Relaxed structures from a DFT study of these cases:
- a single Ir adatom on bare CoSi2(111), ending in a Si-Co-Si trilayer
- a 2-atom Ir cluster on bare CoSi2(111), ending in a Si-Co-Si trilayer
- a 3-atom Ir cluster on bare CoSi2(111), ending in a Si-Co-Si trilayer

They can include metastable forms and reference structures, such as a clean host or a free molecule. Learned potentials proposed many of the starting structures, and made any amorphous part.

A slab (Co27IrSi54), relaxed in r2SCAN+rVV10 with the first 27 atoms held:
82
Lattice="11.2586 0 0 -5.6293 9.7502 0 0 0 26.1" pbc="T T F"
Si 0 0 2
Si 3.753 0 2
Si 7.506 0 2
Si -1.876 3.25 2
Si 1.876 3.25 2
Si 5.629 3.25 2
Si -3.753 6.5 2
Si 0 6.5 2
Si 3.753 6.5 2
Co 0 2.167 2.766
Co 3.753 2.167 2.766
Co 7.506 2.167 2.766
Co -1.876 5.417 2.766
Co 1.876 5.417 2.766
Co 5.629 5.417 2.766
Co -3.753 8.667 2.766
Co 0 8.667 2.766
Co 3.753 8.667 2.766
Si 1.876 1.083 3.532
Si 5.629 1.083 3.532
Si 9.382 1.083 3.532
Si 0 4.333 3.532
Si 3.753 4.333 3.532
Si 7.506 4.333 3.532
Si -1.876 7.584 3.532
Si 1.876 7.584 3.532
Si 5.629 7.584 3.532
Si 0.001 2.166 5.036
Si 3.751 2.166 5.036
Si 7.505 2.162 5.037
Si -1.873 5.419 5.037
Si 1.876 5.416 5.02
Si 5.625 5.419 5.037
Si -3.753 8.668 5.036
Si -0.001 8.667 5.021
Si 3.754 8.667 5.02
Co 7.506 4.333 5.838
Co 1.876 1.083 5.864
Co 5.625 1.071 5.854
Co 9.385 1.071 5.854
Co 0.012 4.336 5.854
Co 3.74 4.336 5.855
Co -1.868 7.593 5.854
Co 1.877 7.583 5.854
Co 5.62 7.593 5.855
Si -1.871 3.247 6.642
Si 5.623 3.247 6.642
Si -3.753 6.507 6.642
Si -0.001 0 6.677
Si 3.752 0 6.677
Si 7.505 0.033 6.679
Si 1.876 3.25 6.677
Si -0.029 6.484 6.679
Si 3.78 6.484 6.681
Si 1.87 7.587 8.018
Si 5.647 1.077 8.148
Si 9.363 1.076 8.148
Si 7.506 4.333 8.129
Si -0.004 4.354 8.148
Si 3.756 4.354 8.149
Si -1.862 7.571 8.148
Si 5.613 7.57 8.149
Si 1.875 1.084 8.161
Co -1.859 3.24 8.928
Co 5.611 3.24 8.929
Co -3.753 6.52 8.929
Co 7.505 0.023 9.009
Co 1.876 3.264 8.98
Co -0.02 6.489 9.009
Co 3.772 6.489 9.01
Co -1.866 9.744 8.98
Co 5.617 9.743 8.98
Si 0.006 2.163 9.602
Si 3.746 2.163 9.602
Si 7.506 2.215 9.576
Si -1.919 5.392 9.576
Si 5.671 5.393 9.575
Si -3.753 8.674 9.602
Si 1.873 5.273 9.88
Si -0.121 8.736 9.869
Si 3.875 8.742 9.879
Ir 1.88 7.581 10.307

A slab (Co27IrSi54), relaxed in RPBE with the first 27 atoms held:
82
Lattice="11.2586 0 0 -5.6293 9.7502 0 0 0 26.1" pbc="T T F"
Si 0 0 2
Si 3.753 0 2
Si 7.506 0 2
Si -1.876 3.25 2
Si 1.876 3.25 2
Si 5.629 3.25 2
Si -3.753 6.5 2
Si 0 6.5 2
Si 3.753 6.5 2
Co 0 2.167 2.766
Co 3.753 2.167 2.766
Co 7.506 2.167 2.766
Co -1.876 5.417 2.766
Co 1.876 5.417 2.766
Co 5.629 5.417 2.766
Co -3.753 8.667 2.766
Co 0 8.667 2.766
Co 3.753 8.667 2.766
Si 1.876 1.083 3.532
Si 5.629 1.083 3.532
Si 9.382 1.083 3.532
Si 0 4.333 3.532
Si 3.753 4.333 3.532
Si 7.506 4.333 3.532
Si -1.876 7.584 3.532
Si 1.876 7.584 3.532
Si 5.629 7.584 3.532
Si 0 2.166 5.065
Si 3.752 2.166 5.065
Si 7.506 2.163 5.063
Si -1.874 5.419 5.063
Si 1.876 5.418 5.051
Si 5.626 5.419 5.064
Si -3.753 8.667 5.065
Si 0.001 8.666 5.052
Si 3.752 8.666 5.051
Co 1.876 1.083 5.938
Co 5.626 1.072 5.925
Co 9.385 1.071 5.925
Co 0.012 4.337 5.925
Co 3.741 4.337 5.925
Co 7.506 4.333 5.912
Co -1.868 7.592 5.925
Co 1.877 7.583 5.943
Co 5.62 7.592 5.925
Si 0 0 6.796
Si 3.752 0 6.796
Si 7.506 0.028 6.795
Si -1.869 3.246 6.77
Si 1.877 3.25 6.795
Si 5.622 3.246 6.77
Si -3.753 6.508 6.77
Si -0.024 6.486 6.795
Si 3.777 6.486 6.796
Si 7.506 4.333 8.248
Si 1.873 7.586 8.173
Si 1.876 1.084 8.282
Si 5.651 1.074 8.264
Si 9.36 1.074 8.264
Si -0.003 4.357 8.264
Si 3.756 4.357 8.264
Si -1.858 7.569 8.264
Si 5.61 7.569 8.264
Co -1.853 3.236 9.104
Co 5.605 3.236 9.105
Co 1.877 3.269 9.145
Co -3.753 6.528 9.105
Co -1.861 9.741 9.145
Co 5.613 9.74 9.145
Co 7.506 0.024 9.174
Co -0.021 6.488 9.174
Co 3.773 6.488 9.175
Si 0.012 2.16 9.817
Si 3.741 2.16 9.817
Si 7.506 2.226 9.794
Si -1.928 5.387 9.794
Si 5.681 5.387 9.793
Si -3.753 8.68 9.817
Si 1.874 5.269 10.097
Si -0.125 8.739 10.09
Si 3.879 8.743 10.097
Ir 1.879 7.582 10.544

A slab (Co27Ir2Si54), relaxed in r2SCAN+rVV10 with the first 27 atoms held:
83
Lattice="11.2586 0 0 -5.6293 9.7502 0 0 0 26.1" pbc="T T F"
Si 0 0 2
Si 3.753 0 2
Si 7.506 0 2
Si -1.876 3.25 2
Si 1.876 3.25 2
Si 5.629 3.25 2
Si -3.753 6.5 2
Si 0 6.5 2
Si 3.753 6.5 2
Co 0 2.167 2.766
Co 3.753 2.167 2.766
Co 7.506 2.167 2.766
Co -1.876 5.417 2.766
Co 1.876 5.417 2.766
Co 5.629 5.417 2.766
Co -3.753 8.667 2.766
Co 0 8.667 2.766
Co 3.753 8.667 2.766
Si 1.876 1.083 3.532
Si 5.629 1.083 3.532
Si 9.382 1.083 3.532
Si 0 4.333 3.532
Si 3.753 4.333 3.532
Si 7.506 4.333 3.532
Si -1.876 7.584 3.532
Si 1.876 7.584 3.532
Si 5.629 7.584 3.532
Si -0.002 2.174 5.04
Si 3.738 2.165 5.022
Si 7.498 2.171 5.035
Si -1.861 5.433 5.037
Si 1.846 5.434 5.019
Si 5.623 5.43 5.021
Si -0.006 8.645 5.037
Si -3.75 8.665 5.032
Si 3.745 8.665 5.04
Co 1.88 1.079 5.845
Co 5.612 1.064 5.835
Co 3.721 4.352 5.807
Co 7.514 4.358 5.835
Co 5.635 7.583 5.845
Co 9.374 1.088 5.851
Co 0.011 4.347 5.88
Co -1.885 7.588 5.907
Co 1.87 7.567 5.88
Si 5.64 3.244 6.559
Si -1.875 3.261 6.639
Si 1.868 9.743 6.639
Si -0.001 0 6.652
Si 3.743 0.007 6.692
Si 1.855 3.228 6.662
Si -0.011 6.506 6.704
Si 3.762 6.529 6.662
Si 7.495 6.505 6.692
Si 3.732 4.345 7.973
Si 1.841 1.086 8.122
Si 5.63 1.097 8.104
Si 7.494 4.325 8.104
Si 5.609 7.613 8.122
Si 9.372 1.089 8.155
Si 0.035 4.309 8.183
Si -1.914 7.605 8.213
Si 1.915 7.565 8.183
Co 5.577 3.28 8.809
Co 7.468 0.006 8.925
Co 9.358 3.279 8.925
Co 3.732 0.102 9.042
Co 1.903 3.192 9.005
Co -0.01 6.505 9.012
Co 3.816 6.506 9.005
Co 7.406 6.467 9.042
Co -5.623 9.746 8.955
Si -0.053 2.167 9.575
Si -1.908 5.426 9.591
Si -3.751 8.665 9.604
Si -0.024 8.689 9.591
Si 3.725 8.713 9.574
Si 7.503 2.168 9.652
Si 1.762 5.483 9.834
Si 4.048 1.979 10.187
Si 5.941 5.254 10.189
Ir 3.772 4.323 10.295
Ir 6.003 3.034 11.202

A slab (Co27Ir2Si54), relaxed in RPBE with the first 27 atoms held:
83
Lattice="11.2586 0 0 -5.6293 9.7502 0 0 0 26.1" pbc="T T F"
Si 0 0 2
Si 3.753 0 2
Si 7.506 0 2
Si -1.876 3.25 2
Si 1.876 3.25 2
Si 5.629 3.25 2
Si -3.753 6.5 2
Si 0 6.5 2
Si 3.753 6.5 2
Co 0 2.167 2.766
Co 3.753 2.167 2.766
Co 7.506 2.167 2.766
Co -1.876 5.417 2.766
Co 1.876 5.417 2.766
Co 5.629 5.417 2.766
Co -3.753 8.667 2.766
Co 0 8.667 2.766
Co 3.753 8.667 2.766
Si 1.876 1.083 3.532
Si 5.629 1.083 3.532
Si 9.382 1.083 3.532
Si 0 4.333 3.532
Si 3.753 4.333 3.532
Si 7.506 4.333 3.532
Si -1.876 7.584 3.532
Si 1.876 7.584 3.532
Si 5.629 7.584 3.532
Si 1.846 5.434 5.045
Si -0.005 2.177 5.064
Si 3.74 2.167 5.052
Si 7.497 2.172 5.065
Si -1.859 5.433 5.068
Si 5.623 5.428 5.052
Si -0.006 8.643 5.068
Si -3.745 8.662 5.057
Si 3.741 8.665 5.064
Co 1.874 1.076 5.909
Co 5.612 1.065 5.908
Co 9.373 1.088 5.923
Co 3.72 4.352 5.888
Co 7.513 4.357 5.908
Co 5.634 7.589 5.909
Co 0.013 4.346 5.96
Co -1.886 7.589 5.992
Co 1.872 7.566 5.96
Si 5.632 3.249 6.687
Si 3.743 0.012 6.807
Si 11.252 0.004 6.775
Si 1.863 3.226 6.778
Si -1.875 3.262 6.769
Si -0.009 6.505 6.83
Si 3.767 6.523 6.777
Si 7.49 6.503 6.807
Si 1.867 9.743 6.769
Si 3.715 4.355 8.129
Si 1.836 1.076 8.216
Si 5.632 1.104 8.225
Si 7.489 4.321 8.225
Si 5.615 7.622 8.216
Si 9.38 1.084 8.264
Si 0.05 4.302 8.311
Si -1.92 7.609 8.345
Si 1.928 7.556 8.31
Co 5.559 3.291 8.977
Co 7.468 0.006 9.094
Co 9.359 3.28 9.094
Co -5.614 9.741 9.143
Co 3.723 0.131 9.211
Co 1.933 3.159 9.169
Co -0.01 6.506 9.181
Co 3.859 6.497 9.169
Co 7.377 6.461 9.211
Si -0.063 2.174 9.8
Si -1.918 5.427 9.802
Si -3.742 8.661 9.824
Si -0.03 8.697 9.802
Si 3.715 8.718 9.799
Si 7.514 2.162 9.858
Si 1.772 5.477 10.027
Si 4.071 1.972 10.441
Si 5.957 5.24 10.442
Ir 3.777 4.32 10.556
Ir 6.041 3.013 11.456

A slab (Co27Ir3Si54, net moment 1.5 μB), relaxed in r2SCAN+rVV10 with the first 27 atoms held:
84
Lattice="11.2586 0 0 -5.6293 9.7502 0 0 0 26.1" pbc="T T F"
Si 0 0 2
Si 3.753 0 2
Si 7.506 0 2
Si -1.876 3.25 2
Si 1.876 3.25 2
Si 5.629 3.25 2
Si -3.753 6.5 2
Si 0 6.5 2
Si 3.753 6.5 2
Co 0 2.167 2.766
Co 3.753 2.167 2.766
Co 7.506 2.167 2.766
Co -1.876 5.417 2.766
Co 1.876 5.417 2.766
Co 5.629 5.417 2.766
Co -3.753 8.667 2.766
Co 0 8.667 2.766
Co 3.753 8.667 2.766
Si 1.876 1.083 3.532
Si 5.629 1.083 3.532
Si 9.382 1.083 3.532
Si 0 4.333 3.532
Si 3.753 4.333 3.532
Si 7.506 4.333 3.532
Si -1.876 7.584 3.532
Si 1.876 7.584 3.532
Si 5.629 7.584 3.532
Si -0.009 2.179 5.046
Si 3.751 2.178 5.045
Si 7.506 2.218 5.006
Si 1.868 5.343 5.021
Si -1.878 5.431 5.033
Si 5.624 5.429 5.033
Si -0.051 8.635 5.003
Si 3.797 8.638 5.006
Si -3.755 8.693 5.028
Co 1.87 7.502 5.796
Co 1.87 1.122 5.892
Co 5.67 1.085 5.921
Co 9.332 1.084 5.923
Co -0.009 4.334 5.894
Co 3.748 4.336 5.894
Co 7.501 4.336 5.851
Co -1.878 7.614 5.85
Co 5.622 7.613 5.852
Si 1.87 9.623 6.163
Si -3.762 6.521 6.59
Si -0.049 6.496 6.648
Si 0.038 0.004 6.67
Si 3.695 0.005 6.671
Si -1.888 3.329 6.672
Si 5.625 3.335 6.676
Si 3.788 6.499 6.65
Si 1.868 3.287 6.761
Si 1.871 7.436 7.967
Si 5.3 1.293 8.068
Si 9.705 1.295 8.07
Si 7.502 4.381 8.134
Si -1.887 7.644 8.124
Si 5.633 7.645 8.124
Co 7.503 0.606 8.183
Si 1.873 1.149 8.208
Si 0.001 4.395 8.211
Si 3.739 4.395 8.211
Co -3.758 6.548 8.844
Co 0.01 6.579 9.018
Co 3.731 6.58 9.022
Co 0.037 0.075 9.077
Co 3.704 0.075 9.071
Co -1.867 3.332 9.061
Co 1.87 3.313 9.132
Co 5.604 3.333 9.058
Si -1.917 5.528 9.573
Si 5.66 5.531 9.572
Si -3.76 8.63 9.596
Si 1.865 5.501 9.68
Si -0.012 2.246 9.796
Si 3.746 2.241 9.794
Ir 1.873 8.343 10.029
Si 7.499 2.785 10.11
Si -0.482 8.468 10.056
Si 4.228 8.466 10.073
Ir 6.045 0.91 10.219
Ir 8.955 0.907 10.22

A slab (Co27Ir3Si54, net moment 1.6 μB), relaxed in r2SCAN+rVV10 with the first 27 atoms held:
84
Lattice="11.2586 0 0 -5.6293 9.7502 0 0 0 26.1" pbc="T T F"
Si 0 0 2
Si 3.753 0 2
Si 7.506 0 2
Si -1.876 3.25 2
Si 1.876 3.25 2
Si 5.629 3.25 2
Si -3.753 6.5 2
Si 0 6.5 2
Si 3.753 6.5 2
Co 0 2.167 2.766
Co 3.753 2.167 2.766
Co 7.506 2.167 2.766
Co -1.876 5.417 2.766
Co 1.876 5.417 2.766
Co 5.629 5.417 2.766
Co -3.753 8.667 2.766
Co 0 8.667 2.766
Co 3.753 8.667 2.766
Si 1.876 1.083 3.532
Si 5.629 1.083 3.532
Si 9.382 1.083 3.532
Si 0 4.333 3.532
Si 3.753 4.333 3.532
Si 7.506 4.333 3.532
Si -1.876 7.584 3.532
Si 1.876 7.584 3.532
Si 5.629 7.584 3.532
Si 0.011 2.182 5.044
Si 3.714 2.192 5.037
Si 7.506 2.238 5.004
Si -1.87 5.417 5.033
Si 1.87 5.379 5.036
Si 5.628 5.418 5.037
Si -0.067 8.627 4.999
Si 3.807 8.634 5.008
Si -3.751 8.678 5.034
Co 5.61 1.094 5.847
Co 1.869 1.098 5.897
Co 9.364 1.078 5.894
Co 0.005 4.33 5.896
Co 3.746 4.338 5.897
Co 7.509 4.327 5.855
Co -1.871 7.591 5.855
Co 1.871 7.57 5.851
Co 5.622 7.596 5.857
Si 1.846 9.74 6.054
Si 7.499 6.506 6.593
Si -1.876 3.302 6.676
Si 5.63 3.301 6.671
Si -0.037 6.484 6.669
Si 3.789 6.493 6.672
Si -5.593 9.733 6.678
Si -1.919 9.736 6.671
Si 1.878 3.259 6.76
Si 5.442 1.204 8.035
Si 1.881 7.367 8.038
Si 9.639 1.238 8.066
Si 7.52 4.341 8.131
Si -1.864 7.594 8.127
Si 5.639 7.598 8.131
Co 7.587 0.052 8.237
Si 1.891 1.099 8.211
Si 0.015 4.347 8.214
Si 3.76 4.343 8.212
Co -3.744 6.511 8.846
Co 3.76 0.022 9.044
Co 5.631 3.263 9.041
Co 0.015 6.507 9.048
Co 3.76 6.508 9.049
Co 0.033 0.022 9.068
Co -1.848 3.279 9.064
Co 1.888 3.262 9.124
Si -1.921 5.471 9.582
Si 5.692 5.46 9.572
Si -3.734 8.608 9.58
Si 3.773 2.177 9.729
Si 1.882 5.442 9.729
Si 0.001 2.184 9.766
Si 7.519 2.73 10.081
Si -0.467 8.405 10.076
Si 4.247 8.405 10.098
Ir 6.13 0.816 10.18
Ir 8.945 0.835 10.22
Ir 1.891 8.163 10.183

A slab (Co27Ir3Si54, net moment 1.4 μB), relaxed in r2SCAN+rVV10 with the first 27 atoms held:
84
Lattice="11.2586 0 0 -5.6293 9.7502 0 0 0 26.1" pbc="T T F"
Si 0 0 2
Si 3.753 0 2
Si 7.506 0 2
Si -1.876 3.25 2
Si 1.876 3.25 2
Si 5.629 3.25 2
Si -3.753 6.5 2
Si 0 6.5 2
Si 3.753 6.5 2
Co 0 2.167 2.766
Co 3.753 2.167 2.766
Co 7.506 2.167 2.766
Co -1.876 5.417 2.766
Co 1.876 5.417 2.766
Co 5.629 5.417 2.766
Co -3.753 8.667 2.766
Co 0 8.667 2.766
Co 3.753 8.667 2.766
Si 1.876 1.083 3.532
Si 5.629 1.083 3.532
Si 9.382 1.083 3.532
Si 0 4.333 3.532
Si 3.753 4.333 3.532
Si 7.506 4.333 3.532
Si -1.876 7.584 3.532
Si 1.876 7.584 3.532
Si 5.629 7.584 3.532
Si -0.003 2.175 5.041
Si 3.758 2.174 5.041
Si 7.506 2.216 5.004
Si 1.877 5.341 5.014
Si -1.874 5.43 5.027
Si 5.628 5.43 5.027
Si -0.047 8.637 5.002
Si 3.802 8.637 5.002
Si -3.752 8.69 5.021
Co 1.878 7.497 5.796
Co 1.878 1.119 5.892
Co 5.676 1.084 5.923
Co 9.337 1.084 5.923
Co -0.002 4.332 5.895
Co 3.756 4.332 5.894
Co 7.506 4.337 5.85
Co -1.874 7.61 5.851
Co 5.629 7.61 5.851
Si 1.877 9.613 6.177
Si -3.752 6.517 6.608
Si -1.882 3.328 6.681
Si 5.635 3.328 6.682
Si -0.042 6.495 6.659
Si 3.797 6.495 6.659
Si -5.581 9.749 6.677
Si -1.923 9.749 6.678
Si 1.877 3.284 6.771
Si 1.878 7.442 7.969
Si 5.302 1.288 8.072
Si 9.711 1.288 8.072
Si 7.507 4.382 8.133
Si -1.885 7.641 8.125
Si 5.64 7.641 8.126
Co 7.507 0.611 8.191
Si 1.878 1.145 8.21
Si 0.009 4.392 8.213
Si 3.746 4.393 8.213
Co -3.752 6.544 8.858
Co 0.017 6.575 9.021
Co 3.739 6.576 9.021
Co 0.045 0.069 9.075
Co 3.71 0.069 9.075
Co -1.861 3.329 9.06
Co 1.878 3.309 9.135
Co 5.615 3.329 9.06
Si -1.91 5.525 9.586
Si 5.665 5.525 9.586
Si -3.752 8.625 9.613
Si 1.877 5.498 9.685
Si -0.003 2.236 9.799
Si 3.757 2.235 9.799
Ir 1.877 8.34 10.033
Si 7.506 2.782 10.115
Si -0.478 8.463 10.063
Si 4.232 8.463 10.062
Ir 6.051 0.906 10.225
Ir 8.963 0.906 10.225

A slab (Co27Ir3Si54), relaxed in RPBE with the first 27 atoms held:
84
Lattice="11.2586 0 0 -5.6293 9.7502 0 0 0 26.1" pbc="T T F"
Si 0 0 2
Si 3.753 0 2
Si 7.506 0 2
Si -1.876 3.25 2
Si 1.876 3.25 2
Si 5.629 3.25 2
Si -3.753 6.5 2
Si 0 6.5 2
Si 3.753 6.5 2
Co 0 2.167 2.766
Co 3.753 2.167 2.766
Co 7.506 2.167 2.766
Co -1.876 5.417 2.766
Co 1.876 5.417 2.766
Co 5.629 5.417 2.766
Co -3.753 8.667 2.766
Co 0 8.667 2.766
Co 3.753 8.667 2.766
Si 1.876 1.083 3.532
Si 5.629 1.083 3.532
Si 9.382 1.083 3.532
Si 0 4.333 3.532
Si 3.753 4.333 3.532
Si 7.506 4.333 3.532
Si -1.876 7.584 3.532
Si 1.876 7.584 3.532
Si 5.629 7.584 3.532
Si 7.506 2.214 5.035
Si 1.876 5.308 5.038
Si -0.042 8.639 5.035
Si 3.795 8.639 5.035
Si 0.008 2.183 5.082
Si 3.745 2.183 5.082
Si -1.873 5.429 5.066
Si 5.626 5.429 5.066
Si -3.753 8.692 5.058
Co 1.876 7.457 5.832
Co 7.506 4.331 5.926
Co -1.873 7.612 5.925
Co 5.626 7.612 5.925
Co 1.876 1.117 5.967
Co 5.66 1.099 5.972
Co 9.352 1.099 5.972
Co -0.002 4.341 5.976
Co 3.755 4.341 5.976
Si 1.876 9.602 6.302
Si -3.753 6.517 6.725
Si 0.031 0.013 6.8
Si 3.722 0.013 6.8
Si -1.878 3.316 6.81
Si 5.631 3.316 6.81
Si -0.026 6.515 6.796
Si 3.779 6.514 6.796
Si 1.876 3.283 6.887
Si 1.876 7.641 8.091
Si 5.424 1.234 8.21
Si 9.587 1.234 8.21
Si -1.879 7.645 8.244
Si 5.632 7.645 8.244
Si 1.876 1.13 8.324
Si 0.009 4.399 8.338
Si 3.744 4.399 8.338
Si 7.506 4.368 8.251
Co 7.506 0.284 8.407
Co -3.753 6.54 9.014
Co 0.032 0.062 9.238
Co 3.721 0.062 9.238
Co -1.861 3.329 9.229
Co 5.614 3.329 9.23
Co 0.015 6.592 9.179
Co 3.737 6.592 9.179
Co 1.876 3.299 9.301
Si -1.908 5.529 9.782
Si 5.66 5.529 9.782
Si -3.753 8.621 9.814
Si 1.876 5.505 9.884
Si -0.018 2.228 9.985
Si 3.771 2.228 9.985
Si 7.506 2.792 10.32
Ir 1.876 8.236 10.333
Si -0.501 8.443 10.326
Si 4.254 8.443 10.326
Ir 6.051 0.897 10.443
Ir 8.961 0.897 10.443
